Relaxed structures from a DFT study of the reaction La* + AlCl3(g) → [1 Al in La's place]* + LaCl3(g) at a top La atom (originally bonded to 6 O) on bare hexagonal La2O3(0001)

They can include metastable forms and reference structures, such as a clean host or a free molecule. Learned potentials proposed many of the starting structures, and made any amorphous part.

A slab (AlLa35O54), relaxed in r2SCAN+rVV10 with the first 45 atoms held:
90
Lattice="11.7859 0 0 -5.893 10.2069 0 0 0 30" pbc="T T F"
O 1.963 1.134 6
O 5.891 1.134 6
O 9.82 1.134 6
O -0.001 4.536 6
O 3.927 4.536 6
O 7.856 4.536 6
O -1.966 7.938 6
O 1.963 7.938 6
O 5.891 7.938 6
La -0.001 2.267 6.603
La 3.928 2.267 6.603
La 7.856 2.267 6.603
La -1.965 5.67 6.603
La 1.963 5.67 6.603
La 5.892 5.67 6.603
La -3.93 9.072 6.603
La -0.001 9.072 6.603
La 3.928 9.072 6.603
O 3.926 0 8.106
O 7.855 0 8.106
O 11.784 0 8.106
O 1.962 3.402 8.106
O 5.891 3.402 8.106
O 9.819 3.402 8.106
O -0.002 6.805 8.106
O 3.926 6.805 8.106
O 7.855 6.805 8.106
La 1.96 1.131 9.585
La 5.888 1.131 9.585
La 9.817 1.131 9.585
La -0.005 4.533 9.585
La 3.924 4.533 9.585
La 7.853 4.533 9.585
La -1.969 7.936 9.585
La 1.96 7.936 9.585
La 5.888 7.936 9.585
O -0.004 2.265 10.241
O 3.924 2.265 10.241
O 7.853 2.265 10.241
O -1.968 5.668 10.241
O 1.96 5.668 10.241
O 5.889 5.668 10.241
O -3.933 9.07 10.241
O -0.004 9.07 10.241
O 3.924 9.07 10.241
O 5.853 1.126 12.013
O 9.855 1.127 12.013
O 0.019 4.503 12.015
O 3.903 4.505 12.012
O 7.851 4.533 11.98
O -1.982 7.972 12.015
O 5.904 7.968 12.012
O 1.958 7.936 12.101
O 1.958 1.131 12.169
La -0.037 2.284 12.696
La 3.957 2.285 12.694
La 7.854 2.278 12.654
La -1.981 5.66 12.654
La 1.962 5.667 12.727
La 5.899 5.662 12.655
La -3.934 9.032 12.695
La -0.004 9.072 12.728
La 3.925 9.068 12.727
O 7.858 0.368 14.111
O -0.327 6.61 14.116
O 4.244 6.623 14.108
O 5.905 3.407 14.218
O 9.79 3.417 14.215
O 7.86 6.775 14.216
O 5.721 10.101 14.249
O 1.973 3.59 14.25
O -1.805 10.116 14.252
La 1.964 1.131 15.629
La 5.973 1.11 15.648
La 9.729 1.107 15.647
La -0.028 4.623 15.647
La 3.948 4.614 15.649
La -1.91 7.87 15.647
La 5.822 7.873 15.649
La 7.855 4.533 15.722
O 1.96 6.178 16.123
Al 1.959 7.935 16.084
O 0.437 8.814 16.119
O 3.481 8.814 16.128
O -0.007 2.267 16.176
O 3.927 2.266 16.198
O -3.934 9.066 16.186
O 7.852 2.269 16.392
O -1.972 5.665 16.398
O 5.892 5.665 16.387

A slab (AlLa35O54), relaxed in r2SCAN+rVV10 with the first 45 atoms held:
90
Lattice="11.7859 0 0 -5.893 10.2069 0 0 0 30" pbc="T T F"
O 1.963 1.134 6
O 5.891 1.134 6
O 9.82 1.134 6
O -0.001 4.536 6
O 3.927 4.536 6
O 7.856 4.536 6
O -1.966 7.938 6
O 1.963 7.938 6
O 5.891 7.938 6
La -0.001 2.267 6.603
La 3.928 2.267 6.603
La 7.856 2.267 6.603
La -1.965 5.67 6.603
La 1.963 5.67 6.603
La 5.892 5.67 6.603
La -3.93 9.072 6.603
La -0.001 9.072 6.603
La 3.928 9.072 6.603
O 3.926 0 8.106
O 7.855 0 8.106
O 11.784 0 8.106
O 1.962 3.402 8.106
O 5.891 3.402 8.106
O 9.819 3.402 8.106
O -0.002 6.805 8.106
O 3.926 6.805 8.106
O 7.855 6.805 8.106
La 1.96 1.131 9.585
La 5.888 1.131 9.585
La 9.817 1.131 9.585
La -0.005 4.533 9.585
La 3.924 4.533 9.585
La 7.853 4.533 9.585
La -1.969 7.936 9.585
La 1.96 7.936 9.585
La 5.888 7.936 9.585
O -0.004 2.265 10.241
O 3.924 2.265 10.241
O 7.853 2.265 10.241
O -1.968 5.668 10.241
O 1.96 5.668 10.241
O 5.889 5.668 10.241
O -3.933 9.07 10.241
O -0.004 9.07 10.241
O 3.924 9.07 10.241
O 5.871 1.081 12.014
O 9.891 1.156 11.98
O 0.01 4.457 11.979
O 7.774 4.579 12.016
O -1.934 7.976 12.015
O 1.904 7.968 11.982
O 1.963 1.129 12.14
O 3.949 4.57 12.139
O 5.871 7.897 12.139
La 7.872 2.277 12.644
La -1.97 5.645 12.645
La -0.016 2.272 12.702
La 3.977 2.259 12.697
La 1.896 5.714 12.716
La 5.916 5.651 12.735
La -3.901 9.027 12.696
La 3.852 9.101 12.716
La 0.013 9.06 12.751
O 8.066 0.435 14.107
O -0.277 6.396 14.107
O 5.969 3.129 14.172
O 9.7 3.466 14.229
O -3.66 6.865 14.172
O 3.403 7.103 14.244
O -1.882 10.156 14.24
O 2.026 3.553 14.276
O 5.789 10.07 14.277
La 6.038 1.107 15.585
La 7.939 4.485 15.649
La -1.87 7.817 15.585
O 0.701 8.661 15.559
La 2.008 1.103 15.661
La 9.738 1.066 15.728
La 3.798 4.524 15.666
La 0.013 4.633 15.728
O 5.824 5.705 15.69
Al 2.299 7.74 15.657
La 5.835 8.05 15.664
O 0.016 2.253 16.153
O 3.952 2.257 16.271
O 2.017 6.014 16.264
O 3.652 8.848 16.265
O -3.91 9.049 16.27
O 7.848 2.276 16.444
O -1.979 5.666 16.444

A slab (AlLa35O54), relaxed in r2SCAN+rVV10 with the first 45 atoms held:
90
Lattice="11.7859 0 0 -5.893 10.2069 0 0 0 30" pbc="T T F"
O 1.963 1.134 6
O 5.891 1.134 6
O 9.82 1.134 6
O -0.001 4.536 6
O 3.927 4.536 6
O 7.856 4.536 6
O -1.966 7.938 6
O 1.963 7.938 6
O 5.891 7.938 6
La -0.001 2.267 6.603
La 3.928 2.267 6.603
La 7.856 2.267 6.603
La -1.965 5.67 6.603
La 1.963 5.67 6.603
La 5.892 5.67 6.603
La -3.93 9.072 6.603
La -0.001 9.072 6.603
La 3.928 9.072 6.603
O 3.926 0 8.106
O 7.855 0 8.106
O 11.784 0 8.106
O 1.962 3.402 8.106
O 5.891 3.402 8.106
O 9.819 3.402 8.106
O -0.002 6.805 8.106
O 3.926 6.805 8.106
O 7.855 6.805 8.106
La 1.96 1.131 9.585
La 5.888 1.131 9.585
La 9.817 1.131 9.585
La -0.005 4.533 9.585
La 3.924 4.533 9.585
La 7.853 4.533 9.585
La -1.969 7.936 9.585
La 1.96 7.936 9.585
La 5.888 7.936 9.585
O -0.004 2.265 10.241
O 3.924 2.265 10.241
O 7.853 2.265 10.241
O -1.968 5.668 10.241
O 1.96 5.668 10.241
O 5.889 5.668 10.241
O -3.933 9.07 10.241
O -0.004 9.07 10.241
O 3.924 9.07 10.241
O 2.035 1.181 11.948
O 5.851 1.117 11.959
O -0.073 4.459 11.997
O 7.858 4.602 12.032
O -1.902 7.939 12.026
O 1.873 7.952 11.994
O 9.896 1.062 12.125
O 3.943 4.571 12.159
La 7.87 2.258 12.646
La 1.848 5.626 12.647
O 5.777 7.895 12.638
La 0.061 2.192 12.701
La 3.976 2.257 12.714
La -1.956 5.684 12.686
La -3.852 9.142 12.705
La -0.012 9.134 12.724
La 5.937 5.569 12.784
La 3.681 9.051 12.964
O 7.754 0.382 14.084
O 6.083 3.168 14.092
O 3.973 0.042 14.162
O 0.604 0.218 14.178
O -3.636 6.908 14.248
O 1.88 3.507 14.324
O -0.062 6.44 14.287
O 9.674 3.383 14.367
O 2.777 6.869 14.466
Al 1.268 7.145 15.399
O 4.229 9.257 15.428
O 5.658 5.734 15.532
La 6.105 8.082 15.46
La 5.941 1.12 15.607
La 9.683 1.206 15.74
La 7.748 4.454 15.676
La 3.531 4.677 15.733
La 1.987 1.152 15.811
La -1.973 7.804 15.768
O 0.331 8.616 15.781
La -0.248 4.383 15.862
O 3.975 2.416 16.217
O -3.807 9.06 16.449
O -0.078 2.166 16.459
O 7.721 2.287 16.509
O -2.167 5.593 16.489
O 1.515 5.77 16.534
